Relaxed structures from a DFT study of PhSH adsorbed on amorphous HfO2 with 6.7 OH per nm²

They can include metastable forms and reference structures, such as a clean host or a free molecule. Learned potentials proposed many of the starting structures, and made any amorphous part.

A slab (C6H20Hf28O63S), relaxed in r2SCAN+rVV10 with the first 49 atoms held:
118
Lattice="11.0452 0 0 -0.3012 10.8186 0 0 0 34" pbc="T T F"
H 3.936 6.808 5
O 4.146 7.473 5.655
H 0.503 1.544 6.021
H 2.618 3.776 6.006
O 1.034 0.885 6.479
O 1.971 3.436 6.627
H 6.892 8.544 6.691
O 1.544 9.102 6.869
O 9.528 8.735 7.066
Hf 3.057 7.979 7.209
H 4.377 10.627 7.22
O 2.018 6.307 7.3
O 4.565 9.685 7.311
O 6.901 8.257 7.61
Hf -0.088 9.996 7.559
O 10.165 4.413 7.75
Hf 2.333 1.742 7.914
O 4.261 1.958 7.916
Hf 1.026 4.792 7.981
H 6.879 6.044 7.958
O 9.872 0.572 8.287
O 6.962 5.309 8.578
O 7.571 2.533 8.751
Hf 8.725 8.243 8.782
O 1.72 0.124 8.932
Hf 5.617 9.168 9.042
O 1.548 3.061 9.13
Hf 8.717 4.309 9.109
O 3.958 7.954 9.117
Hf 5.618 2.347 9.356
O 9.403 6.454 9.389
O 10.53 9.066 9.431
O 5.564 0.263 9.567
Hf 8.797 1.012 9.78
O 7.66 9.826 9.836
O 0.983 5.385 9.872
O 5.046 4.194 9.951
O 6.887 7.56 9.973
O 9.74 2.813 10.215
Hf 6.206 5.764 10.69
O 1.466 8.172 10.661
Hf 0.733 10.249 10.7
Hf -0.152 6.857 10.828
Hf 0.517 3.438 10.92
O 7.726 4.499 10.956
O 4.279 2.079 11.061
O 6.846 1.814 11.203
Hf 3.387 7.977 11.179
O 5.192 9.052 11.168
O 9.972 0.16 11.245
O 0.991 1.482 11.344
O 4.173 6.113 11.331
O 2.797 10.171 11.546
Hf 5.167 0.3 11.639
O 10.294 5.037 11.587
Hf 4.026 3.997 11.769
O 9.401 8.09 11.793
Hf 7.375 8.705 11.759
O 2.082 3.888 12.16
O 6.732 6.89 12.474
O 6.684 10.461 12.528
Hf 7.48 3.123 12.613
O 5.774 4.243 12.606
O 0.453 9.902 12.724
O 0.387 6.867 12.916
Hf 10.782 1.059 12.971
O 8.855 1.711 13.24
O -0.084 3.155 13.226
O 3.013 8.115 13.248
O 4.407 0.18 13.518
Hf 10.22 5.152 13.568
Hf 10.154 8.585 13.745
O 8.281 4.698 13.796
Hf 2.246 10.083 13.752
H 5.798 4.865 13.918
O 7.943 8.758 13.855
O 3.196 5.217 14.019
O 1.537 1.232 14.093
O 6.568 1.877 14.116
Hf 7.92 0.147 14.198
Hf 1.856 3.326 14.152
O 3.883 2.861 14.257
Hf 7.42 6.693 14.386
Hf 1.919 6.806 14.377
O 9.646 10.503 14.368
O 9.465 6.83 14.631
O 0.735 5.04 14.822
O 5.878 5.311 14.836
O 0.984 8.62 14.861
Hf 4.914 1.341 15.08
O 3.098 10.689 15.7
O 6.148 10.662 15.68
Hf 4.18 4.695 15.795
H 6.037 9.731 15.948
O 6.652 7.621 15.984
H 10.377 1.635 16.118
O 2.358 3.571 16.239
O 2.914 6.455 16.184
H 10.08 3.97 16.265
H 2.495 10.735 16.447
O 5.068 2.844 16.584
H 1.702 4.147 16.648
H 6.057 7.106 16.553
S 9.252 1.195 16.704
C 9.309 3.945 17.028
H 3.143 6.926 16.988
H 5.781 2.933 17.225
H 9.328 6.067 17.291
C 8.756 2.729 17.428
O 4.905 5.593 17.458
C 8.894 5.129 17.621
H 5.66 5.218 17.919
C 7.788 2.704 18.433
C 7.929 5.11 18.623
H 7.38 1.757 18.768
C 7.381 3.896 19.027
H 7.61 6.036 19.086
H 6.641 3.869 19.819

A slab (C6H20Hf28O63S), relaxed in r2SCAN+rVV10 with the first 49 atoms held:
118
Lattice="11.0452 0 0 -0.3012 10.8186 0 0 0 34" pbc="T T F"
H 3.936 6.808 5
O 4.146 7.473 5.655
H 0.503 1.544 6.021
H 2.618 3.776 6.006
O 1.034 0.885 6.479
O 1.971 3.436 6.627
H 6.892 8.544 6.691
O 1.544 9.102 6.869
O 9.528 8.735 7.066
Hf 3.057 7.979 7.209
H 4.377 10.627 7.22
O 2.018 6.307 7.3
O 4.565 9.685 7.311
O 6.901 8.257 7.61
Hf -0.088 9.996 7.559
O 10.165 4.413 7.75
Hf 2.333 1.742 7.914
O 4.261 1.958 7.916
Hf 1.026 4.792 7.981
H 6.879 6.044 7.958
O 9.872 0.572 8.287
O 6.962 5.309 8.578
O 7.571 2.533 8.751
Hf 8.725 8.243 8.782
O 1.72 0.124 8.932
Hf 5.617 9.168 9.042
O 1.548 3.061 9.13
Hf 8.717 4.309 9.109
O 3.958 7.954 9.117
Hf 5.618 2.347 9.356
O 9.403 6.454 9.389
O 10.53 9.066 9.431
O 5.564 0.263 9.567
Hf 8.797 1.012 9.78
O 7.66 9.826 9.836
O 0.983 5.385 9.872
O 5.046 4.194 9.951
O 6.887 7.56 9.973
O 9.74 2.813 10.215
Hf 6.206 5.764 10.69
O 1.466 8.172 10.661
Hf 0.733 10.249 10.7
Hf -0.152 6.857 10.828
Hf 0.517 3.438 10.92
O 7.726 4.499 10.956
O 4.279 2.079 11.061
O 6.846 1.814 11.203
Hf 3.387 7.977 11.179
O 5.192 9.052 11.168
O 9.97 0.162 11.248
O 0.988 1.481 11.336
O 4.175 6.114 11.33
O 2.797 10.177 11.548
Hf 5.16 0.299 11.641
O 10.29 5.04 11.589
Hf 4.026 3.999 11.777
O 9.403 8.094 11.798
Hf 7.381 8.701 11.757
O 2.085 3.887 12.161
O 6.746 6.882 12.475
O 6.693 10.46 12.515
Hf 7.476 3.124 12.588
O 5.781 4.259 12.603
O 0.45 9.902 12.726
O 0.39 6.871 12.915
Hf 10.788 1.06 12.977
O 8.857 1.722 13.226
O -0.075 3.155 13.216
O 3.017 8.114 13.243
O 4.427 0.148 13.529
Hf 10.239 5.156 13.572
O 8.302 4.658 13.846
Hf 10.156 8.597 13.754
Hf 2.246 10.089 13.758
H 5.8 4.878 13.917
O 7.936 8.76 13.86
O 3.205 5.214 14.015
O 1.565 1.226 14.064
O 6.55 1.874 14.068
Hf 7.915 0.154 14.179
O 3.891 2.862 14.249
Hf 1.856 3.322 14.159
Hf 7.423 6.702 14.394
Hf 1.93 6.806 14.373
O 9.63 10.52 14.376
O 9.464 6.828 14.625
O 0.747 5.046 14.817
O 5.883 5.32 14.837
O 0.986 8.623 14.859
Hf 4.918 1.347 15.073
H 8.838 3.24 15.24
O 3.098 10.709 15.707
O 6.197 10.704 15.707
Hf 4.188 4.695 15.8
O 6.673 7.614 16.006
H 6.082 9.778 15.986
S 9.173 2.351 16.206
O 2.377 3.566 16.233
O 2.941 6.471 16.169
H 2.481 10.796 16.438
O 5.086 2.844 16.575
H 6.076 7.096 16.57
H 1.694 4.095 16.662
H 9.098 5.192 16.758
H 3.153 6.926 16.987
H 5.745 2.902 17.275
C 8.432 3.285 17.515
C 8.549 4.677 17.539
O 4.89 5.576 17.477
H 5.582 5.198 18.026
H 7.658 1.546 18.515
C 7.753 2.626 18.541
C 7.98 5.402 18.576
H 8.057 6.482 18.569
C 7.199 3.361 19.585
C 7.308 4.747 19.606
H 6.673 2.845 20.379
H 6.866 5.316 20.415

A slab (C6H20Hf28O63S), relaxed in r2SCAN+rVV10 with the first 49 atoms held:
118
Lattice="11.0452 0 0 -0.3012 10.8186 0 0 0 34" pbc="T T F"
H 3.936 6.808 5
O 4.146 7.473 5.655
H 0.503 1.544 6.021
H 2.618 3.776 6.006
O 1.034 0.885 6.479
O 1.971 3.436 6.627
H 6.892 8.544 6.691
O 1.544 9.102 6.869
O 9.528 8.735 7.066
Hf 3.057 7.979 7.209
H 4.377 10.627 7.22
O 2.018 6.307 7.3
O 4.565 9.685 7.311
O 6.901 8.257 7.61
Hf -0.088 9.996 7.559
O 10.165 4.413 7.75
Hf 2.333 1.742 7.914
O 4.261 1.958 7.916
Hf 1.026 4.792 7.981
H 6.879 6.044 7.958
O 9.872 0.572 8.287
O 6.962 5.309 8.578
O 7.571 2.533 8.751
Hf 8.725 8.243 8.782
O 1.72 0.124 8.932
Hf 5.617 9.168 9.042
O 1.548 3.061 9.13
Hf 8.717 4.309 9.109
O 3.958 7.954 9.117
Hf 5.618 2.347 9.356
O 9.403 6.454 9.389
O 10.53 9.066 9.431
O 5.564 0.263 9.567
Hf 8.797 1.012 9.78
O 7.66 9.826 9.836
O 0.983 5.385 9.872
O 5.046 4.194 9.951
O 6.887 7.56 9.973
O 9.74 2.813 10.215
Hf 6.206 5.764 10.69
O 1.466 8.172 10.661
Hf 0.733 10.249 10.7
Hf -0.152 6.857 10.828
Hf 0.517 3.438 10.92
O 7.726 4.499 10.956
O 4.279 2.079 11.061
O 6.846 1.814 11.203
Hf 3.387 7.977 11.179
O 5.192 9.052 11.168
O 9.987 0.164 11.239
O 1.001 1.494 11.35
O 4.184 6.123 11.346
O 2.789 10.182 11.548
Hf 5.162 0.296 11.633
O 10.287 5.044 11.599
Hf 4.043 3.964 11.823
O 9.408 8.102 11.8
Hf 7.382 8.708 11.755
O 2.075 3.979 12.149
O 6.76 6.894 12.479
O 6.696 10.468 12.514
Hf 7.496 3.141 12.567
O 5.819 4.308 12.599
O 0.447 9.909 12.731
O 0.39 6.88 12.924
Hf 10.782 1.064 12.98
O 8.853 1.719 13.193
O -0.07 3.156 13.212
O 3.007 8.121 13.247
O 4.446 0.099 13.523
Hf 10.252 5.158 13.583
Hf 10.152 8.61 13.754
Hf 2.245 10.089 13.756
O 3.889 2.828 13.926
O 8.318 4.66 13.871
H 5.829 4.876 13.927
O 7.948 8.774 13.858
O 1.549 1.234 14.077
O 6.557 1.919 14.069
Hf 1.87 3.32 14.109
O 3.243 5.26 14.073
Hf 7.912 0.174 14.178
Hf 7.439 6.72 14.392
Hf 1.92 6.819 14.377
O 9.628 10.536 14.393
O 9.477 6.838 14.633
O 0.78 5.03 14.808
O 5.915 5.317 14.857
O 0.988 8.636 14.868
Hf 4.862 1.417 14.984
H 8.398 3.414 15.451
O 6.127 10.748 15.647
O 3.068 10.794 15.698
Hf 4.207 4.816 15.837
H 5.978 9.833 15.938
O 6.684 7.635 15.992
O 2.564 3.442 16.133
O 2.91 6.526 16.211
S 8.393 2.384 16.343
H 2.708 0.165 16.371
O 5.141 2.948 16.473
H 6.107 7.143 16.597
H 6.062 3.009 16.77
H 1.897 3.698 16.786
H 9.618 4.946 17.044
H 3.088 7.027 17.009
C 9.849 2.811 17.255
C 10.197 4.142 17.485
O 4.912 5.699 17.516
H 10.354 0.749 17.599
C 10.609 1.781 17.812
H 5.562 5.25 18.062
C 0.246 4.437 18.289
H 0.518 5.473 18.454
C 0.643 2.088 18.63
C 0.984 3.414 18.878
H 1.226 1.287 19.07
H 1.831 3.651 19.511

A slab (C6H20Hf28O63S), relaxed in r2SCAN+rVV10 with the first 49 atoms held:
118
Lattice="11.0452 0 0 -0.3012 10.8186 0 0 0 34" pbc="T T F"
H 3.936 6.808 5
O 4.146 7.473 5.655
H 0.503 1.544 6.021
H 2.618 3.776 6.006
O 1.034 0.885 6.479
O 1.971 3.436 6.627
H 6.892 8.544 6.691
O 1.544 9.102 6.869
O 9.528 8.735 7.066
Hf 3.057 7.979 7.209
H 4.377 10.627 7.22
O 2.018 6.307 7.3
O 4.565 9.685 7.311
O 6.901 8.257 7.61
Hf -0.088 9.996 7.559
O 10.165 4.413 7.75
Hf 2.333 1.742 7.914
O 4.261 1.958 7.916
Hf 1.026 4.792 7.981
H 6.879 6.044 7.958
O 9.872 0.572 8.287
O 6.962 5.309 8.578
O 7.571 2.533 8.751
Hf 8.725 8.243 8.782
O 1.72 0.124 8.932
Hf 5.617 9.168 9.042
O 1.548 3.061 9.13
Hf 8.717 4.309 9.109
O 3.958 7.954 9.117
Hf 5.618 2.347 9.356
O 9.403 6.454 9.389
O 10.53 9.066 9.431
O 5.564 0.263 9.567
Hf 8.797 1.012 9.78
O 7.66 9.826 9.836
O 0.983 5.385 9.872
O 5.046 4.194 9.951
O 6.887 7.56 9.973
O 9.74 2.813 10.215
Hf 6.206 5.764 10.69
O 1.466 8.172 10.661
Hf 0.733 10.249 10.7
Hf -0.152 6.857 10.828
Hf 0.517 3.438 10.92
O 7.726 4.499 10.956
O 4.279 2.079 11.061
O 6.846 1.814 11.203
Hf 3.387 7.977 11.179
O 5.192 9.052 11.168
O 9.983 0.153 11.239
O 0.993 1.481 11.338
O 4.173 6.114 11.33
Hf 5.165 0.3 11.638
O 10.293 5.038 11.588
O 2.8 10.175 11.554
Hf 4.025 3.999 11.768
O 9.403 8.09 11.796
Hf 7.377 8.703 11.758
O 2.085 3.881 12.164
O 6.737 6.888 12.474
O 6.685 10.458 12.522
Hf 7.482 3.128 12.603
O 5.773 4.248 12.604
O 0.454 9.9 12.726
O 0.388 6.868 12.918
Hf 10.792 1.06 12.97
O 8.855 1.703 13.181
O -0.077 3.152 13.217
O 3.015 8.111 13.246
O 4.427 0.17 13.528
Hf 10.227 5.147 13.572
Hf 10.157 8.588 13.748
O 8.289 4.687 13.818
Hf 2.252 10.091 13.755
H 5.792 4.877 13.916
O 7.946 8.761 13.857
O 3.193 5.21 14.019
O 1.567 1.224 14.069
O 6.577 1.884 14.108
Hf 7.927 0.161 14.178
Hf 1.854 3.321 14.162
O 3.893 2.864 14.276
Hf 7.427 6.693 14.387
Hf 1.922 6.805 14.376
O 9.645 10.516 14.383
O 9.469 6.828 14.631
O 0.735 5.04 14.827
O 5.874 5.322 14.834
O 0.986 8.622 14.864
Hf 4.928 1.346 15.082
O 3.112 10.696 15.708
O 6.2 10.69 15.706
Hf 4.181 4.69 15.797
O 6.693 7.597 16.015
H 6.081 9.76 15.969
O 2.363 3.574 16.243
O 2.933 6.464 16.174
S 9.411 1.797 16.282
H 2.5 10.77 16.445
O 5.07 2.838 16.595
H 1.685 4.13 16.645
H 9.403 4.62 16.595
H 6.08 7.085 16.567
H 3.157 6.926 16.985
H 9.676 0.762 17.096
H 5.707 2.885 17.315
C 8.763 4.206 17.366
C 8.594 2.826 17.471
O 4.893 5.578 17.473
H 5.606 5.178 17.977
H 8.257 6.123 18.171
C 8.133 5.051 18.271
H 7.636 1.221 18.538
C 7.786 2.293 18.477
C 7.352 4.523 19.295
C 7.179 3.144 19.393
H 6.876 5.181 20.013
H 6.565 2.728 20.183
